Relaxed structures from a DFT study of Cu on Zr's site in HfZrO4 (P-1)

They can include metastable forms and reference structures, such as a clean host or a free molecule. Learned potentials proposed many of the starting structures, and made any amorphous part.

A periodic cell (CuHf12O48Zr11, charge +1), relaxed in r2SCAN:
72
Lattice="-6.0065 5.1987 -5.2178 -6.0416 -5.2094 -5.2139 -3.3502 0.0228 10.493" pbc="T T T"
O -10.71 1.001 -8.169
O -8.558 -0.742 -6.983
Hf -7.422 -2.395 -6.316
Hf -7.314 2.825 -6.334
Cu -9.919 0.162 -6.046
O -9.014 1.747 -6.021
O -10.882 -1.299 -5.349
O -6.303 -3.884 -5.2
O -11.239 1.208 -5.112
O -6.23 1.296 -5.112
O -8.097 3.488 -4.471
O -8.114 -1.734 -4.425
Hf -9.817 -2.842 -4.113
Hf -9.769 2.419 -4.108
Zr -12.029 -0.249 -3.677
Zr -6.923 -0.198 -3.687
Zr -6.835 4.939 -3.727
O -8.622 0.894 -3.395
O -5.474 3.672 -2.802
O -10.443 -1.36 -2.698
O -5.33 -1.376 -2.717
O -6.093 -3.849 -2.529
O -5.811 1.254 -2.466
O -10.929 1.36 -2.46
O -12.765 -0.9 -1.788
O -7.643 -0.904 -1.781
O -2.474 -0.867 -1.822
O -7.673 4.274 -1.824
Zr -14.496 0.23 -1.485
Zr -9.355 0.224 -1.483
Zr -4.221 0.201 -1.512
Hf -6.427 2.826 -1.132
Hf -6.448 -2.348 -1.042
O -8.129 -3.494 -0.761
O -8.168 1.732 -0.786
O -3.058 1.756 -0.835
O -10.006 -1.281 -0.057
O -4.888 -1.281 -0.089
O -5.347 1.279 0.135
O -10.497 1.252 0.176
O -7.201 -1.733 0.831
O -7.177 3.485 0.79
O -12.38 -1.618 0.862
Hf -8.914 -2.841 1.1
Hf -8.892 2.412 1.089
Zr -6.007 -0.203 1.547
Zr -11.059 -0.255 1.582
O -7.749 0.889 1.835
O -2.618 0.868 1.79
O -7.705 -4.28 1.857
O -9.616 -1.344 2.524
O -4.451 -1.344 2.516
O -9.522 3.869 2.504
O -10.062 -3.828 2.727
O -10.071 1.375 2.744
O -4.932 1.364 2.752
O -6.78 -0.916 3.478
Zr -3.309 0.222 3.698
Zr -8.447 0.289 3.742
Hf -5.545 -2.393 4.161
Hf -5.54 2.837 4.161
O -7.244 1.757 4.452
O -7.204 -3.57 4.579
O -4.012 -1.285 5.121
O -9.171 -1.217 5.124
O -9.097 3.955 5.107
O -4.446 1.296 5.35
O -6.297 -1.789 6.102
Hf -8.109 -2.625 6.198
Hf -8.027 2.397 6.363
Zr -5.11 -0.194 6.764
O -6.842 0.89 7.046

A periodic cell (CuHf12O48Zr11, charge +1), relaxed in r2SCAN:
72
Lattice="-6.0065 5.1987 -5.2178 -6.0416 -5.2094 -5.2139 -3.3502 0.0228 10.493" pbc="T T T"
Cu -10.551 0.496 -6.955
Hf -7.268 -2.566 -6.203
O -8.917 0.208 -6.24
O -8.829 1.606 -5.951
O -10.992 -1.403 -5.236
O -11.324 1.26 -5.16
O -6.262 -3.957 -5.13
O -6.22 1.268 -5.107
O -8.094 -1.751 -4.46
O -8.131 3.437 -4.507
Hf -9.856 -2.788 -4.145
Hf -9.836 2.361 -4.09
Zr -11.996 -0.265 -3.733
Zr -6.907 -0.225 -3.69
Zr -6.931 4.899 -3.693
O -8.612 0.89 -3.389
O -10.42 -1.37 -2.678
O -5.312 -1.392 -2.696
O -5.41 3.753 -2.749
O -5.975 -3.856 -2.545
O -10.942 1.346 -2.492
O -5.795 1.283 -2.47
O -12.72 -0.897 -1.774
O -7.643 -0.918 -1.804
O -2.479 -0.93 -1.807
O -7.68 4.267 -1.818
Zr -14.41 0.207 -1.51
Zr -9.347 0.206 -1.501
Zr -4.222 0.18 -1.507
Hf -6.42 2.815 -1.077
Hf -6.486 -2.397 -1.044
O -3.051 1.821 -0.905
O -8.155 1.696 -0.761
O -8.205 -3.482 -0.746
O -4.89 -1.333 -0.1
O -10.024 -1.262 -0.038
O -5.334 1.211 0.12
O -10.519 1.27 0.126
O -7.261 -1.718 0.832
O -7.261 3.502 0.806
O -12.338 -1.721 0.942
Hf -8.958 -2.832 1.121
Hf -8.899 2.389 1.083
Zr -6.029 -0.222 1.532
Zr -11.184 -0.121 1.503
O -7.715 -4.296 1.82
O -7.777 0.861 1.846
O -2.639 0.858 1.771
O -12.983 0.836 1.893
O -4.466 -1.364 2.506
O -9.503 3.86 2.52
O -9.906 -1.316 2.67
O -10.079 1.38 2.748
O -10.021 -3.876 2.764
O -4.949 1.36 2.752
O -6.794 -0.906 3.456
Zr -3.342 0.224 3.701
Zr -8.47 0.246 3.762
Hf -5.578 -2.38 4.148
Hf -5.537 2.808 4.186
Hf -10.535 2.887 4.152
O -7.272 -3.482 4.493
O -7.271 1.758 4.463
O -4.026 -1.28 5.116
O -9.067 3.948 5.145
O -9.096 -1.286 5.18
O -4.473 1.286 5.376
O -6.306 -1.771 6.082
Hf -8.046 -2.772 6.353
Hf -8.01 2.381 6.397
Zr -5.123 -0.228 6.765
O -6.85 0.842 7.056

A periodic cell (CuHf24O96Zr23, charge -3), relaxed in r2SCAN:
144
Lattice="4.2063 -10.4216 -5.2528 -4.2767 -10.3946 5.2606 -6.9153 -0.0147 -10.4522" pbc="T T T"
Zr -3.523 -10.634 -14.122
O -2.693 -8.962 -13.112
O -4.297 -6.122 -12.273
O -4.347 -11.298 -12.239
Hf -3.124 -12.783 -11.562
Hf -3.086 -7.689 -11.576
O -4.872 -13.889 -11.264
Cu -0.465 -10.409 -11.307
O -4.887 -8.673 -11.27
O -6.75 -16.895 -10.56
O -6.731 -11.701 -10.558
O -6.717 -6.499 -10.56
O -6.666 -1.295 -10.58
O -1.625 -11.773 -10.498
O -2.227 -8.999 -10.208
O -3.924 -17.355 -9.651
O -3.95 -12.124 -9.662
O -3.949 -6.9 -9.662
Hf -5.613 -13.232 -9.365
Hf -0.489 -8.078 -9.432
Hf -5.597 -8.038 -9.365
Hf -5.663 -18.482 -9.331
Hf -5.607 -2.845 -9.346
Zr -2.691 -10.627 -8.964
Zr -2.7 -5.465 -8.954
Zr -7.841 -15.867 -8.905
Zr -2.731 -15.862 -8.945
Zr -7.841 -10.647 -8.917
Zr -7.817 -5.45 -8.906
O -4.445 -14.73 -8.651
O 0.721 -9.546 -8.653
O -4.466 -9.548 -8.639
O -4.419 -4.342 -8.634
O -1.114 -6.591 -7.969
O -6.349 -1.507 -7.995
O -6.22 -16.939 -7.936
O -6.263 -11.782 -7.941
O -1.102 -11.776 -7.935
O -6.25 -6.606 -7.936
O -6.763 -14.267 -7.703
O -1.621 -14.259 -7.726
O -6.768 -9.085 -7.702
O -1.59 -9.094 -7.693
O -6.733 -3.941 -7.679
O -3.424 -16.456 -7.008
O -8.559 -11.285 -6.99
O -3.43 -11.302 -7.024
O 1.714 -11.308 -7.038
O -8.546 -6.08 -6.994
O -3.414 -6.122 -7.025
Zr -5.181 -15.395 -6.726
Zr -5.168 -10.203 -6.723
Zr -0.015 -10.204 -6.745
Zr -5.139 -5.001 -6.72
Hf -2.329 -18.029 -6.299
Hf -7.399 -12.808 -6.284
Hf -2.258 -12.799 -6.314
Hf -7.389 -7.616 -6.286
Hf -2.233 -7.617 -6.317
O -9.144 -8.614 -6.087
O -4.024 -19.002 -6.014
O -9.118 -13.898 -6.023
O -3.975 -13.869 -6.025
O -3.944 -8.702 -6.017
O 1.173 -8.676 -6.047
O -3.934 -3.504 -6.004
O -0.67 -6.511 -5.351
O -5.844 -16.867 -5.321
O -0.7 -16.906 -5.338
O -5.835 -11.702 -5.324
O -0.682 -11.702 -5.332
O -5.797 -6.501 -5.325
O -6.305 -14.334 -5.088
O -1.164 -14.347 -5.112
O -1.142 -9.151 -5.098
O -6.267 -9.122 -5.109
O -6.266 -3.954 -5.087
O -1.106 -3.975 -5.099
O -3.025 -17.338 -4.389
O -8.16 -12.201 -4.407
O -2.998 -12.153 -4.414
O 2.118 -12.159 -4.44
O -2.992 -6.959 -4.413
O 2.139 -6.963 -4.44
O -2.961 -1.774 -4.397
Hf -4.737 -13.216 -4.119
Hf 0.423 -13.227 -4.148
Hf -4.727 -8.039 -4.125
Hf 0.433 -8.048 -4.14
Hf -4.713 -2.812 -4.124
Zr -1.829 -15.845 -3.704
Zr -1.81 -10.642 -3.691
Zr -1.801 -5.449 -3.699
Zr -7.071 -10.625 -3.634
O -8.696 -9.539 -3.609
O 1.542 -9.583 -3.454
O 1.568 -14.758 -3.44
O -3.555 -14.733 -3.412
O -3.533 -9.535 -3.414
O -3.524 -4.351 -3.411
O -0.248 -16.982 -2.728
O -5.247 -11.793 -2.701
O -0.239 -11.786 -2.723
O -5.343 -6.557 -2.724
O -0.217 -6.582 -2.73
O -0.762 -19.465 -2.518
O -5.869 -14.277 -2.472
O -0.731 -14.264 -2.481
O -0.736 -9.058 -2.483
O -5.849 -9.049 -2.48
O -0.69 -3.864 -2.484
O -2.551 -16.486 -1.776
O -7.544 -11.351 -1.798
O -2.522 -11.278 -1.764
O -2.52 -6.089 -1.773
Zr -4.286 -15.408 -1.503
Zr 0.854 -15.389 -1.506
Zr -4.293 -10.209 -1.513
Zr 0.867 -10.189 -1.522
Zr -4.259 -4.991 -1.502
Zr 0.903 -5.008 -1.52
Hf -1.375 -18.009 -1.079
Hf -6.48 -12.814 -1.063
Hf -1.371 -12.806 -1.069
Hf -1.361 -7.607 -1.068
Hf -1.325 -2.386 -1.061
O -3.091 -13.878 -0.788
O -3.083 -8.67 -0.797
O -3.049 -3.475 -0.793
O -4.915 -11.703 -0.072
O -0.304 -19.552 0.06
O -0.277 -14.333 0.13
O -5.403 -9.145 0.13
O -0.276 -9.133 0.129
O -0.247 -3.935 0.135
O -2.115 -12.173 0.842
O -2.109 -6.961 0.837
Hf -3.84 -13.238 1.125
Hf -3.836 -8.027 1.099
Zr -6.06 -10.641 1.55
O -2.669 -14.754 1.811
O -2.674 -9.56 1.784
O -4.47 -11.768 2.529
Zr -3.38 -10.17 3.733

A periodic cell (CuHf24O96Zr23, charge -1, atomic moments summing to 1.9 μB), relaxed in r2SCAN:
144
Lattice="4.2063 -10.4216 -5.2528 -4.2767 -10.3946 5.2606 -6.9153 -0.0147 -10.4522" pbc="T T T"
Zr -3.567 -10.647 -14.148
O -2.462 -9.107 -12.953
O -4.327 -11.31 -12.267
O -4.304 -6.118 -12.265
Cu -0.811 -10.284 -12.22
Hf -3.106 -12.76 -11.541
Hf -3.096 -7.667 -11.539
O -4.86 -13.883 -11.261
O -4.867 -8.684 -11.264
O -6.737 -16.903 -10.559
O -6.724 -11.7 -10.566
O -1.585 -11.656 -10.571
O -6.716 -6.498 -10.565
O -6.681 -1.291 -10.559
O -2.184 -9.024 -10.207
O -3.91 -12.143 -9.655
O -3.929 -6.92 -9.661
O -3.927 -17.371 -9.643
Hf -5.613 -13.232 -9.374
Hf -0.513 -8.097 -9.415
Hf -5.61 -8.03 -9.365
Hf -5.581 -2.826 -9.36
Hf -5.655 -18.445 -9.329
Zr -2.691 -10.615 -8.97
Zr -2.696 -5.454 -8.95
Zr -7.862 -15.849 -8.91
Zr -2.731 -15.848 -8.944
Zr -7.846 -10.641 -8.922
Zr -7.825 -5.433 -8.921
O -4.461 -14.748 -8.658
O 0.696 -9.561 -8.663
O -4.467 -9.549 -8.654
O -4.417 -4.332 -8.651
O -1.12 -11.778 -7.957
O -1.122 -6.594 -7.975
O -6.279 -16.985 -7.943
O -6.266 -11.776 -7.949
O -6.249 -6.567 -7.947
O -6.18 -1.365 -7.942
O -6.765 -14.267 -7.713
O -1.642 -14.266 -7.731
O -6.763 -9.059 -7.706
O -1.598 -9.085 -7.689
O -6.729 -3.84 -7.713
O -3.46 -16.501 -7.028
O -8.573 -11.295 -7.006
O -3.434 -11.294 -7.023
O 1.707 -11.306 -7.038
O -8.555 -6.096 -7.003
O -3.419 -6.09 -7.019
Zr -5.187 -15.399 -6.734
Zr -5.157 -10.193 -6.744
Zr -0.023 -10.202 -6.744
Zr -5.149 -4.982 -6.74
Hf -2.356 -18.06 -6.324
Hf -7.394 -12.804 -6.3
Hf -2.269 -12.8 -6.322
Hf -7.383 -7.602 -6.29
Hf -2.244 -7.603 -6.318
O -4.078 -19.143 -6.05
O -9.113 -13.88 -6.009
O -3.985 -13.884 -6.027
O -9.095 -8.688 -5.984
O -3.965 -8.674 -6.025
O 1.172 -8.684 -6.036
O -3.953 -3.468 -6.031
O -0.737 -16.92 -5.357
O -5.848 -16.879 -5.328
O -5.819 -11.697 -5.331
O -0.695 -11.703 -5.341
O -5.813 -6.485 -5.331
O -0.677 -6.494 -5.349
O -1.174 -14.352 -5.115
O -6.309 -14.334 -5.095
O -6.284 -9.133 -5.093
O -1.148 -9.138 -5.098
O -6.27 -3.919 -5.098
O -1.14 -3.938 -5.119
O -3.063 -17.385 -4.444
O -8.14 -12.152 -4.408
O -3.016 -12.159 -4.413
O 2.125 -12.157 -4.428
O -2.998 -6.951 -4.414
O 2.131 -6.944 -4.445
O -2.968 -1.76 -4.413
Hf -4.736 -13.237 -4.13
Hf 0.402 -13.233 -4.147
Hf -4.72 -8.023 -4.126
Hf 0.42 -8.029 -4.14
Hf -4.714 -2.787 -4.14
Zr -1.852 -15.867 -3.726
Zr -6.934 -10.647 -3.685
Zr -1.821 -10.641 -3.704
Zr -1.815 -5.425 -3.705
O -3.574 -14.756 -3.43
O 1.567 -14.743 -3.436
O -8.662 -9.534 -3.426
O -3.548 -9.537 -3.419
O 1.599 -9.531 -3.432
O -3.547 -4.33 -3.425
O -0.26 -16.975 -2.735
O -5.357 -11.772 -2.712
O -0.238 -11.772 -2.731
O -5.366 -6.567 -2.719
O -0.226 -6.568 -2.732
O -0.758 -19.465 -2.487
O -5.872 -14.256 -2.473
O -0.744 -14.265 -2.498
O -5.849 -9.06 -2.481
O -0.72 -9.06 -2.49
O -0.703 -3.856 -2.495
O -2.569 -16.504 -1.801
O -7.641 -11.272 -1.786
O -2.543 -11.288 -1.784
O -2.535 -6.084 -1.789
Zr -4.298 -15.399 -1.506
Zr 0.853 -15.377 -1.512
Zr -4.276 -10.188 -1.497
Zr 0.867 -10.187 -1.518
Zr -4.271 -4.989 -1.506
Zr 0.896 -4.999 -1.521
Hf -1.389 -18 -1.075
Hf -6.523 -12.785 -1.058
Hf -1.374 -12.805 -1.081
Hf -1.36 -7.592 -1.081
Hf -1.337 -2.395 -1.072
O -3.095 -13.88 -0.793
O -3.076 -8.674 -0.789
O -3.059 -3.471 -0.79
O -4.931 -11.689 -0.09
O -0.302 -19.529 0.136
O -0.281 -14.329 0.121
O -5.404 -9.134 0.139
O -0.274 -9.127 0.122
O -0.238 -3.926 0.121
O -2.13 -12.147 0.818
O -2.118 -6.935 0.817
Hf -3.849 -13.223 1.111
Hf -3.838 -8.012 1.103
Zr -6.068 -10.628 1.55
O -2.676 -14.731 1.817
O -2.663 -9.522 1.82
O -4.475 -11.76 2.529
Zr -3.382 -10.175 3.743

A periodic cell (CuHf24O96Zr23, charge +1), relaxed in r2SCAN:
144
Lattice="4.2063 -10.4216 -5.2528 -4.2767 -10.3946 5.2606 -6.9153 -0.0147 -10.4522" pbc="T T T"
Zr -3.578 -10.632 -14.135
O -2.59 -8.982 -13.047
O -4.314 -6.1 -12.252
O -4.382 -11.29 -12.24
Hf -3.167 -12.783 -11.606
Hf -3.137 -7.616 -11.583
Cu -0.886 -10.019 -11.372
O -4.884 -13.888 -11.263
O -4.865 -8.674 -11.253
O -6.736 -11.694 -10.556
O -1.639 -11.622 -10.633
O -6.686 -1.283 -10.591
O -6.728 -16.928 -10.527
O -6.709 -6.488 -10.546
O -2.043 -9.112 -10.26
O -3.907 -12.168 -9.651
O -3.929 -17.414 -9.573
O -3.88 -6.981 -9.633
Hf -5.632 -13.226 -9.368
Hf -5.616 -8.018 -9.359
Hf -5.61 -2.827 -9.366
Hf -5.739 -18.409 -9.314
Hf -0.463 -7.97 -9.323
Zr -7.877 -15.833 -8.909
Zr -2.75 -15.831 -8.934
Zr -2.742 -10.666 -8.923
Zr -7.838 -10.623 -8.906
Zr -7.828 -5.432 -8.906
Zr -2.718 -5.444 -8.942
O -4.466 -14.737 -8.652
O -4.45 -9.543 -8.651
O 0.689 -9.512 -8.677
O -4.444 -4.361 -8.673
O -1.134 -11.772 -7.989
O -6.43 -1.519 -8.04
O -6.269 -16.919 -7.927
O -6.254 -11.762 -7.94
O -6.247 -6.576 -7.929
O -1.108 -6.559 -7.938
O -1.636 -14.255 -7.732
O -6.771 -14.249 -7.705
O -6.756 -9.054 -7.698
O -1.617 -9.052 -7.696
O -6.747 -3.934 -7.688
O 1.652 -11.336 -7.11
O -3.431 -16.443 -6.998
O -8.562 -11.287 -6.991
O -3.435 -11.297 -7.012
O -8.584 -6.124 -6.986
O -3.412 -6.067 -7
Zr -5.153 -10.177 -6.754
Zr -0.045 -10.189 -6.753
Zr -5.195 -15.391 -6.722
Zr -5.162 -4.991 -6.744
Hf -2.292 -17.986 -6.327
Hf -7.408 -12.808 -6.296
Hf -2.271 -12.81 -6.303
Hf -7.409 -7.6 -6.266
Hf -2.249 -7.593 -6.297
O -3.959 -3.373 -6.123
O -4.125 -18.929 -6.048
O -9.124 -13.863 -6.025
O -3.993 -13.876 -5.994
O -3.971 -8.656 -6.02
O 1.154 -8.682 -6.043
O -9.064 -8.749 -5.873
O -0.716 -16.884 -5.353
O -5.863 -16.871 -5.303
O -5.791 -11.688 -5.319
O -0.728 -11.685 -5.347
O -5.844 -6.476 -5.316
O -0.687 -6.467 -5.323
O -6.311 -14.324 -5.079
O -1.175 -14.325 -5.113
O -6.272 -9.13 -5.112
O -1.17 -9.124 -5.095
O -6.238 -3.888 -5.098
O -1.147 -3.916 -5.104
O -3.061 -1.587 -4.618
O 2.079 -12.107 -4.469
O -3.022 -17.344 -4.419
O -8.117 -12.168 -4.377
O -3.054 -12.143 -4.392
O -3.009 -6.941 -4.392
O 2.121 -6.94 -4.441
Hf -4.712 -2.774 -4.169
Hf -4.734 -13.259 -4.118
Hf 0.407 -13.208 -4.143
Hf -4.721 -7.998 -4.124
Hf 0.41 -8.03 -4.13
Zr -6.862 -10.624 -3.801
Zr -1.808 -15.827 -3.709
Zr -1.84 -10.628 -3.698
Zr -1.805 -5.437 -3.671
O -3.514 -4.255 -3.453
O -3.55 -14.746 -3.417
O 1.565 -14.727 -3.421
O -8.687 -9.699 -3.41
O -3.618 -9.56 -3.415
O 1.545 -9.533 -3.426
O -0.251 -16.972 -2.718
O -0.275 -11.761 -2.725
O -5.358 -6.557 -2.707
O -0.226 -6.564 -2.708
O -5.611 -11.777 -2.597
O -0.77 -19.462 -2.501
O -5.832 -14.296 -2.467
O -0.749 -14.256 -2.486
O -5.917 -9.062 -2.476
O -0.772 -9.047 -2.482
O -0.707 -3.843 -2.492
O -8.479 -10.632 -2.292
O -2.551 -16.501 -1.794
O -2.592 -11.297 -1.781
O -2.546 -6.072 -1.795
Zr -4.245 -15.419 -1.493
Zr 0.838 -15.38 -1.51
Zr -4.286 -10.166 -1.476
Zr 0.843 -10.168 -1.515
Zr 0.872 -4.979 -1.505
Zr -4.266 -4.95 -1.506
Hf -1.396 -18.018 -1.068
Hf -1.381 -12.789 -1.077
Hf -1.365 -7.584 -1.065
Hf -1.347 -2.369 -1.071
Hf -6.4 -12.948 -0.971
O -3.106 -13.867 -0.772
O -3.096 -8.666 -0.784
O -3.061 -3.465 -0.784
O -4.917 -11.684 -0.063
O -0.32 -19.531 0.097
O -0.294 -14.336 0.124
O -5.424 -9.109 0.13
O -0.279 -9.112 0.131
O -0.257 -3.916 0.126
O -2.121 -12.132 0.837
O -2.125 -6.926 0.817
Hf -3.812 -13.193 1.148
Hf -3.831 -8.002 1.117
Zr -6.069 -10.599 1.549
O -2.682 -14.727 1.829
O -2.65 -9.493 1.847
O -4.491 -11.741 2.529
Zr -3.383 -10.175 3.752

A periodic cell (CuHf24O96Zr23, charge +3), relaxed in r2SCAN:
144
Lattice="4.2063 -10.4216 -5.2528 -4.2767 -10.3946 5.2606 -6.9153 -0.0147 -10.4522" pbc="T T T"
Zr -3.59 -10.698 -14.172
O -2.579 -9.071 -13.002
O -4.411 -11.388 -12.308
O -4.331 -6.083 -12.271
Hf -3.192 -12.851 -11.659
Hf -3.211 -7.566 -11.548
O -4.859 -13.928 -11.257
O -4.855 -8.715 -11.235
O -6.738 -16.924 -10.563
O -1.49 -11.801 -10.576
O -6.722 -11.717 -10.56
O -6.697 -6.504 -10.562
O -6.702 -1.313 -10.586
O -1.969 -9.11 -10.436
O -3.967 -17.349 -9.692
O -3.781 -12.16 -9.733
O -3.913 -6.948 -9.664
Hf -5.69 -18.409 -9.39
Hf -5.594 -13.231 -9.376
Hf -5.632 -8.04 -9.362
Hf -0.428 -8.015 -9.363
Hf -5.601 -2.843 -9.352
Zr -2.771 -15.9 -8.941
Zr -7.874 -15.828 -8.926
Zr -7.828 -10.648 -8.919
Zr -2.718 -10.611 -8.928
Zr -2.698 -5.468 -8.944
Zr -7.831 -5.446 -8.93
O -4.435 -14.719 -8.63
O -4.407 -9.525 -8.649
O 0.761 -9.457 -8.579
O -4.382 -4.311 -8.612
O -6.225 -11.775 -7.959
O -1.151 -11.822 -7.989
O -1.1 -6.592 -7.959
O -6.36 -1.496 -8
O -6.298 -16.972 -7.945
O -6.243 -6.587 -7.948
O -1.601 -9.095 -7.751
O -6.755 -14.256 -7.703
O -1.639 -14.321 -7.707
O -6.73 -9.078 -7.712
O -6.726 -3.956 -7.698
O 1.579 -11.493 -7.266
O -3.488 -16.558 -7.054
O -3.448 -11.328 -7.07
O -8.551 -11.331 -7.014
O -8.593 -6.16 -7.042
O -3.415 -6.13 -7.039
Cu -5.292 -19.715 -6.791
Zr -0.033 -10.226 -6.758
Zr -5.197 -15.409 -6.734
Zr -5.153 -10.207 -6.744
Zr -5.144 -5.043 -6.744
Hf -2.233 -17.979 -6.33
Hf -7.389 -12.817 -6.283
Hf -2.284 -12.816 -6.301
Hf -7.388 -7.605 -6.315
Hf -2.235 -7.62 -6.309
O -9.093 -13.884 -5.974
O -3.987 -13.917 -5.978
O 1.21 -8.784 -5.999
O -3.944 -8.714 -6.004
O -3.917 -3.529 -5.957
O -3.844 -19.16 -5.895
O -9.018 -8.797 -5.889
O -4.426 -0.886 -5.845
O -0.735 -11.714 -5.35
O -5.856 -16.895 -5.326
O -0.687 -16.895 -5.344
O -5.838 -11.682 -5.306
O -5.826 -6.526 -5.334
O -0.668 -6.509 -5.34
O -6.315 -14.332 -5.075
O -1.171 -14.335 -5.107
O -1.157 -9.151 -5.121
O -6.282 -9.136 -5.105
O -6.262 -3.971 -5.078
O -1.152 -3.95 -5.116
O -3.383 -1.338 -4.894
O 2.037 -12.073 -4.538
O 2.122 -6.936 -4.46
O -3.027 -17.313 -4.446
O -3.096 -12.107 -4.449
O -3.011 -6.929 -4.432
O -8.195 -12.058 -4.332
Hf -4.75 -13.249 -4.139
Hf 0.393 -13.231 -4.143
Hf 0.429 -8.061 -4.138
Hf -4.701 -8.017 -4.13
Hf -4.809 -2.966 -4.039
Zr -6.994 -10.521 -3.77
Zr -1.813 -15.836 -3.707
Zr -1.844 -10.646 -3.706
Zr -1.774 -5.48 -3.682
O -3.534 -14.714 -3.398
O 1.587 -14.707 -3.409
O -3.585 -9.545 -3.381
O 1.613 -9.51 -3.391
O -3.441 -4.223 -3.369
O -8.663 -9.405 -3.157
O -0.251 -17.002 -2.724
O -0.294 -11.773 -2.725
O -5.341 -6.558 -2.719
O -0.209 -6.581 -2.722
O -5.764 -11.737 -2.589
O -0.764 -19.505 -2.492
O -5.819 -14.304 -2.481
O -0.743 -14.279 -2.479
O -5.882 -9.056 -2.478
O -0.744 -9.079 -2.501
O -0.702 -3.854 -2.506
O -2.561 -16.548 -1.81
O -2.661 -11.381 -1.824
O -2.539 -6.128 -1.82
Zr -4.228 -15.447 -1.501
Zr 0.84 -15.404 -1.524
Zr -4.293 -10.183 -1.483
Zr 0.852 -10.196 -1.528
Zr -4.226 -4.989 -1.471
Zr 0.871 -4.968 -1.505
Hf -1.394 -18.031 -1.06
Hf -1.385 -12.806 -1.078
Hf -1.343 -7.614 -1.084
Hf -1.352 -2.399 -1.095
Hf -6.433 -13.034 -1.03
O -3.058 -8.721 -0.78
O -3.098 -13.906 -0.748
O -3.028 -3.529 -0.738
O -5.098 -11.743 -0.008
O -0.285 -19.547 0.112
O -0.262 -14.327 0.134
O -5.359 -9.107 0.139
O -0.27 -9.134 0.122
O -0.254 -3.923 0.121
O -2.159 -12.1 0.795
O -2.115 -6.925 0.781
Hf -3.823 -13.205 1.138
Hf -3.785 -8.01 1.113
Zr -6.013 -10.509 1.597
O -2.664 -14.7 1.844
O -2.625 -9.493 1.871
O -4.471 -11.733 2.538
Zr -3.351 -10.215 3.756
